Relaxed crystal structures

GdPt4Cd2 (I4/mmm), relaxed in r2SCAN:
{"group": "I4/mmm", "cell": {"a": 6.892, "c": 5.455}, "sites": [["Gd", "2a", 0, 0, 0], ["Cd", "4d", 0, 0.5, 0.25], ["Pt", "8h", 0.3, 0.3, 0]]}

KGdPt3Sn (R3m), relaxed in r2SCAN:
{"group": "R3m", "cell": {"a": 5.688, "c": 13.088}, "sites": [["Gd", "3a", 0, 0, 0.003], ["K", "3a", 0, 0, 0.2453], ["Sn", "3a", 0, 0, 0.6221], ["Pt", "9b", 0.1672, 0.8328, 0.4565]]}

GdPtAu4 (R3m), relaxed in r2SCAN:
{"group": "R3m", "cell": {"a": 5.443, "c": 13.448}, "sites": [["Gd", "3a", 0, 0, 0], ["Au", "3a", 0, 0, 0.2552], ["Pt", "3a", 0, 0, 0.6295], ["Au", "9b", 0.1661, 0.8339, 0.4633]]}

GdAu4Sn (F-43m), relaxed in r2SCAN:
{"group": "F-43m", "cell": {"a": 7.927}, "sites": [["Gd", "4a", 0, 0, 0], ["Sn", "4c", 0.25, 0.25, 0.25], ["Au", "16e", 0.6251, 0.6251, 0.6251]]}
